Relaxed surfaces of Zr4Al2S (I-42d)

Miller indices refer to the conventional cell with roughly a = 8.1 Å, c = 8.1 Å. A slab's termination, or an adsorbate's site, needn't be the most stable one. Unless it was free, the lattice is the bulk crystal's, which may come from another functional.

A (112) slab (32 Al, 16 S and 64 Zr atoms), relaxed in r2SCAN with the first 48 atoms held:
112
Lattice="7.1044 0 0 0 22.9364 0 0 0 28.5415" pbc="T T F"
Zr 5.939 3.592 11.833
Zr 2.387 5.009 11.833
Zr 5.939 15.06 11.833
Zr 2.387 16.478 11.833
Zr 1.26 1.53 12.009
Zr 4.812 7.071 12.009
Zr 1.26 12.998 12.009
Zr 4.812 18.539 12.009
S 3.228 2.867 12.948
S 6.78 5.734 12.948
S 3.228 14.335 12.948
S 6.78 17.202 12.948
Al 5.509 9.408 13.318
Al 1.957 10.661 13.318
Al 5.509 20.876 13.318
Al 1.957 22.129 13.318
Zr 4.545 0.725 13.412
Zr 0.993 7.876 13.412
Zr 4.545 12.193 13.412
Zr 0.993 19.345 13.412
Al 6.812 2.06 14.271
Al 3.26 6.541 14.271
Al 6.812 13.528 14.271
Al 3.26 18.009 14.271
Zr 4.718 4.204 14.539
Zr 1.166 4.397 14.539
Zr 4.718 15.672 14.539
Zr 1.166 15.865 14.539
Zr 3.463 9.326 15.218
Zr 7.015 10.743 15.218
Zr 3.463 20.794 15.218
Zr 7.015 22.212 15.218
Zr 2.336 1.337 15.394
Zr 5.888 7.264 15.394
Zr 2.336 12.805 15.394
Zr 5.888 18.732 15.394
S 4.303 0 16.333
S 0.751 8.601 16.333
S 4.303 11.468 16.333
S 0.751 20.069 16.333
Al 3.033 3.674 16.703
Al 6.585 4.927 16.703
Al 3.033 15.142 16.703
Al 6.585 16.395 16.703
Zr 5.621 2.142 16.797
Zr 2.069 6.459 16.797
Zr 5.621 13.61 16.797
Zr 2.069 17.927 16.797
Zr 3.15 3.574 7.773
Zr 6.703 5.027 7.773
S 3.154 0.205 8.39
S 6.706 8.396 8.39
Zr 1.947 9.323 8.411
Zr 5.494 10.701 8.401
S 3.193 11.654 8.428
S 6.745 19.883 8.428
Zr 1.942 20.837 8.401
Zr 5.499 22.215 8.411
Al 5.699 2.594 8.716
Al 2.147 6.008 8.716
Zr 5.848 14.24 8.721
Zr 2.296 17.298 8.721
Zr 0.865 0.821 9.115
Zr 4.417 7.78 9.115
Zr 0.876 12.18 9.14
Zr 4.428 19.357 9.14
Al 0.969 3.626 9.775
Al 4.521 4.975 9.775
Al 1.041 15.08 9.834
Al 4.594 16.458 9.834
Zr 3.521 13.666 10.138
Zr 7.073 17.871 10.138
Zr 3.454 2.118 10.264
Zr 7.007 6.483 10.264
Al 5.826 0.768 10.904
Al 2.274 7.833 10.904
Zr 7.067 9.686 10.905
Zr 3.521 10.347 10.927
Al 5.791 12.217 10.871
Al 2.238 19.321 10.871
Zr 7.073 21.191 10.927
Zr 3.515 21.852 10.905
Al 0.859 12.323 17.599
Al 4.412 19.214 17.599
Al 0.809 0.812 17.692
Al 4.361 7.789 17.692
Zr 2.243 9.928 17.948
Zr 5.842 10.146 17.854
Zr 2.29 21.391 17.854
Zr 5.795 21.61 17.948
Zr 0.84 3.626 18.646
Zr 4.393 4.976 18.646
Zr 0.883 15.109 18.634
Zr 4.435 16.429 18.634
Zr 3.414 1.535 18.707
Zr 6.966 7.067 18.707
Zr 3.455 12.867 18.827
Zr 7.007 18.671 18.827
S 5.53 2.885 19.504
S 1.978 5.716 19.504
S 5.556 14.335 19.491
S 2.004 17.203 19.491
Zr 6.835 12.248 20.024
Zr 3.283 19.29 20.024
Zr 6.48 0.627 20.07
Zr 2.928 7.974 20.07
Al 0.302 9.366 20.244
Al 3.854 22.171 20.244
Al 4.595 10.395 20.259
Al 1.043 21.142 20.259
Al 2.203 11.014 20.734
Al 5.755 20.524 20.734

A (112) slab (16 Al, 8 S and 32 Zr atoms), relaxed in r2SCAN with the first 20 atoms held:
56
Lattice="7.1044 0 0 0 11.4682 0 0 0 27.6823" pbc="T T F"
Zr 5.939 3.592 11.833
Zr 2.387 5.009 11.833
Zr 1.26 1.53 12.009
Zr 4.812 7.071 12.009
S 3.228 2.867 12.948
S 6.78 5.734 12.948
Al 5.509 9.408 13.318
Al 1.957 10.661 13.318
Zr 4.545 0.725 13.412
Zr 0.993 7.876 13.412
Al 6.812 2.06 14.271
Al 3.26 6.541 14.271
Zr 4.718 4.204 14.539
Zr 1.166 4.397 14.539
Zr 3.463 9.326 15.218
Zr 7.015 10.743 15.218
Zr 2.336 1.337 15.394
Zr 5.888 7.264 15.394
S 4.303 0 16.333
S 0.751 8.601 16.333
Al 4.837 2.095 7.463
Al 1.284 6.506 7.463
Zr 2.674 4.149 7.834
Zr 6.226 4.453 7.834
Zr 1.239 9.224 8.551
Zr 4.791 10.845 8.551
Zr 0.185 1.272 8.714
Zr 3.737 7.329 8.714
S 5.663 8.673 9.613
S 2.11 11.396 9.613
Al 0.88 3.643 9.905
Al 4.432 4.959 9.905
Zr 3.462 2.144 9.977
Zr 7.014 6.458 9.977
Al 5.695 0.793 10.907
Al 2.143 7.809 10.907
Zr 0.116 9.96 11.164
Zr 3.668 10.11 11.164
Al 3.007 3.643 16.744
Al 6.559 4.958 16.744
Zr 5.639 2.138 16.813
Zr 2.087 6.463 16.813
Al 0.844 0.83 17.667
Al 4.396 7.771 17.667
Zr 2.24 9.9 17.949
Zr 5.792 10.169 17.949
Zr 0.837 3.636 18.666
Zr 4.389 4.965 18.666
Zr 3.425 1.507 18.754
Zr 6.977 7.094 18.754
S 5.528 2.875 19.498
S 1.976 5.727 19.498
Zr 6.604 0.692 20.036
Zr 3.051 7.909 20.036
Al 0.612 9.465 20.203
Al 4.164 10.604 20.203

A (001) slab (12 Al, 6 S and 24 Zr atoms), relaxed in r2SCAN with the first 17 atoms held:
42
Lattice="8.1092 0 0 0 8.1092 0 0 0 27.1795" pbc="T T F"
Zr 4.624 1.594 11.291
Zr 3.485 6.515 11.291
S 4.055 4.055 11.694
Zr 1.594 3.485 12.098
Zr 6.515 4.624 12.098
Al 7.223 2.027 12.743
Al 0.886 6.082 12.743
Zr 1.594 0.569 13.388
Zr 6.515 7.54 13.388
S 4.055 0 13.792
Zr 4.624 2.46 14.195
Zr 3.485 5.649 14.195
Al 2.027 3.169 14.84
Al 6.082 4.941 14.84
Zr 7.54 2.46 15.485
Zr 0.569 5.649 15.485
S 0 0 15.889
S 0 0 7.681
Zr 2.427 0.52 8.024
Zr 5.682 7.59 8.024
Al 4.797 2.03 8.452
Al 3.313 6.08 8.452
Zr 2.533 3.526 9.382
Zr 5.577 4.583 9.382
Zr 7.504 1.61 9.785
S 0 4.055 9.793
Zr 0.606 6.499 9.785
Al 1.958 0.894 10.686
Al 6.151 7.215 10.686
Zr 2.496 0.554 16.409
Zr 5.613 7.555 16.409
Al 4.923 2.144 16.891
Al 3.187 5.965 16.891
Zr 2.404 3.406 17.702
Zr 5.706 4.703 17.702
S 0 4.055 17.794
Zr 7.497 1.564 18.239
Zr 0.612 6.546 18.239
Al 1.889 0.851 19.228
Al 6.22 7.258 19.228
Zr 4.554 1.389 19.438
Zr 3.555 6.72 19.438

A (101) slab (8 Al, 4 S and 16 Zr atoms), relaxed in r2SCAN with the first 11 atoms held:
28
Lattice="7.1044 0 0 2.4763 6.6589 0 0 0 26.0608" pbc="T T F"
Zr 7.939 4.824 11.113
Al 5.672 6.411 11.052
Zr 5.289 1.734 11.912
Zr 1.737 1.901 12.01
S 9.256 6.433 12.602
Zr 4.119 4.805 12.73
Al 6.748 3.611 13.33
Zr 6.545 6.49 13.931
S 3.228 2.243 14.059
Zr 0.516 1.052 14.651
Zr 1.91 4.324 14.749
Al 2.068 0.557 7.743
Zr 1.88 3.358 8.282
S 7.975 5.6 8.406
Zr 5.584 4.69 8.797
Zr 4.47 1.168 8.947
Al 6.909 2.392 9.768
Zr 2.972 6.339 9.78
Al 3.529 3.47 10.388
Zr 5.177 2.898 15.57
Al 4.523 5.592 15.569
Al 7.976 6.622 16.292
Al 7.859 3.064 16.83
Zr 2.911 1.326 17.012
Zr 2.802 4.958 17.625
Zr 6.168 5.027 17.798
Zr 6.339 1.472 18.316
S 4.433 3.094 18.291

A (103) slab (32 Al, 16 S and 64 Zr atoms), relaxed in r2SCAN with the first 50 atoms held:
112
Lattice="13.4905 0 0 -4.8745 15.4686 0 0 0 25.5741" pbc="T T F"
S 8.22 2.59 11.135
S 5.783 10.325 11.135
Zr 0.165 1.724 11.228
Al 3.209 7.388 11.176
Zr -2.272 9.458 11.228
Al 0.772 15.122 11.176
Zr 8.12 5.138 11.331
Zr 5.682 12.873 11.331
Zr 1.211 5.23 11.375
Zr -1.227 12.964 11.375
Al 11.327 0.247 11.465
Al 8.889 7.981 11.465
Zr 5.705 2.395 11.555
Zr 11.15 6.093 11.6
Zr 3.268 10.129 11.555
Zr 8.713 13.827 11.6
Zr 8.572 0.122 11.702
Zr 6.135 7.856 11.702
Al 2.83 3.017 11.754
S -0.962 3.948 11.796
Al 0.393 10.752 11.754
S -3.399 11.682 11.796
Zr 3.172 0.403 12.595
Zr 0.735 8.137 12.595
Al 5.766 5.139 12.787
Al 3.329 12.873 12.787
Zr 10.607 2.745 12.979
Zr 8.169 10.48 12.979
S 0.908 0.286 13.778
Al 9.388 5.084 13.82
S -1.529 8.021 13.778
Al 6.951 12.818 13.82
Zr 3.906 7.154 13.872
Zr 1.469 14.888 13.872
Zr 0.808 2.834 13.974
Zr 7.389 2.925 14.019
Zr -1.629 10.568 13.974
Zr 4.952 10.66 14.019
Al 1.577 5.677 14.109
Al -0.86 13.412 14.109
Zr 11.884 0.091 14.199
Zr 3.838 3.789 14.243
Zr 9.447 7.825 14.199
Zr 1.401 11.523 14.243
Zr -1.177 5.552 14.346
Zr -3.614 13.286 14.346
Al 9.009 0.713 14.398
S 5.216 1.644 14.439
Al 6.571 8.448 14.398
S 2.779 9.378 14.439
Al 7.3 10.017 7.609
Zr -4.233 15.061 7.931
Zr -1.852 7.37 7.955
Al 12.846 1.945 8.438
Al 10.302 9.733 8.378
Al 5.085 2.386 8.744
S 2.063 4.891 8.705
Al 2.646 10.097 8.745
S -0.354 12.628 8.705
Zr 7.477 3.888 8.792
Zr 1.88 7.351 8.77
Zr 8.487 7.577 8.802
Zr 5.032 11.634 8.774
Zr -0.549 15.088 8.772
Zr 6.132 15.207 8.847
Al 7.674 12.902 8.868
Al 10.099 5.279 8.984
Zr 5.144 8.57 9.046
Zr 7.504 0.819 9.13
Zr 2.277 2.388 9.086
Zr -0.508 4.712 9.092
Zr -0.183 10.119 9.081
Zr -2.919 12.483 9.081
S 3.949 13.993 9.168
S 6.407 6.256 9.279
Zr 10.428 2.632 9.927
Zr 4.361 5.007 10.081
Zr 8.087 10.452 10.14
Zr 1.932 12.741 10.077
Al -0.397 7.469 10.201
Al -2.83 15.204 10.202
Al 11.924 2.852 15.377
Zr 0.822 8.157 15.434
Al 9.471 10.575 15.369
Zr 6.99 5.836 15.491
Zr 4.552 13.566 15.5
Zr 3.378 0.417 15.645
S 4.597 5.687 16.293
Zr 6.825 0.608 16.442
S 2.181 13.437 16.415
Zr 0.092 0.654 16.488
Zr 10.224 4.893 16.494
Zr 4.302 8.303 16.53
Zr -2.378 8.401 16.49
Zr 7.766 12.623 16.489
Al 2.129 2.773 16.592
Al -0.244 10.404 16.707
Zr -0.306 13.18 16.724
Zr 10.118 1.453 16.797
Zr 5.082 3.131 16.782
Al 7.911 3.281 16.823
Zr 2.134 5.579 16.774
Zr 7.675 9.169 16.808
Zr 2.644 10.882 16.799
Al 5.473 10.983 16.834
S 8.928 7.048 16.871
S 6.5 14.795 16.867
Al -3.079 13.943 17.143
Al -0.586 6.296 17.191
Zr -0.332 3.596 17.637
Zr -2.781 11.276 17.628
Al 1.706 8.264 17.967

A (213) slab (20 Al, 10 S and 40 Zr atoms), relaxed in r2SCAN with the first 24 atoms held:
70
Lattice="7.1044 0 0 -2.4763 17.5323 0 0 0 25.5908" pbc="T T F"
Zr 1.26 3.281 10.784
S -0.325 7.587 10.894
Zr 0.993 9.779 10.935
S 3.228 4.774 11.447
Zr 2.336 14.998 11.929
Al 3.26 8.634 12.036
Zr -0.09 12.941 12.154
Zr 4.545 2.762 12.316
Zr 3.463 11.55 12.428
Al 1.957 1.241 12.52
Zr 4.718 6.393 12.75
Zr 1.166 6.582 12.713
Al 5.509 0.011 12.762
Al -0.292 4.238 12.901
Zr -1.216 9.561 12.999
S 4.303 13.867 13.108
Zr -1.483 16.059 13.149
S 0.751 11.054 13.662
Zr 2.336 3.745 14.143
Al 0.783 14.914 14.25
Zr -0.09 1.688 14.368
Zr 2.069 9.042 14.53
Zr 3.463 0.298 14.642
Al -0.519 7.521 14.734
S 3.094 1.311 7.46
Zr 5.403 0.363 7.726
Zr -0.59 16.582 7.936
Zr 0.794 2.036 8.141
Al 4.246 6.595 8.07
Al 0.986 4.86 8.23
Zr -0.035 7.657 8.184
Zr 0.106 10.789 8.25
S 4.181 15.727 8.206
Al 2.412 9.073 8.329
Zr 3.853 11.546 8.446
Zr 3.531 3.606 8.725
Al -0.425 13.465 8.68
Zr 1.892 15.146 8.94
Al 5.767 2.328 9.841
Zr 4.842 8.792 9.792
Zr 5.904 5.309 10.045
Zr 2.286 6.643 9.982
Al 1.866 12.506 10.128
Zr 3.447 0.527 10.184
Zr 4.488 14.036 10.232
Zr 4.582 17.403 10.374
Al -1.517 11.296 10.551
Al -0.238 15.54 10.686
Zr 2.232 12.63 14.942
Al 2.993 6.284 14.981
Al 4.378 10.493 15.142
Zr -1.398 12.931 15.068
Zr 3.442 15.852 15.249
Zr 5.638 4.793 15.299
S 4.209 2.655 15.52
S -1.724 17.418 15.976
Zr -0.119 10.031 16.295
Al 0.757 3.652 16.619
Zr 4.42 7.873 16.636
Zr -0.44 15.37 16.677
Zr 0.826 6.619 16.893
Zr 5.844 1.519 17.039
Zr 2.405 1.498 17.076
Al 2.309 14.262 17.248
Zr 3.396 4.588 17.268
S 2.006 8.83 17.317
Zr 2.939 11.157 17.362
Al 0.394 12.561 17.353
Al 1.762 16.844 17.456
S 5.55 5.888 17.824
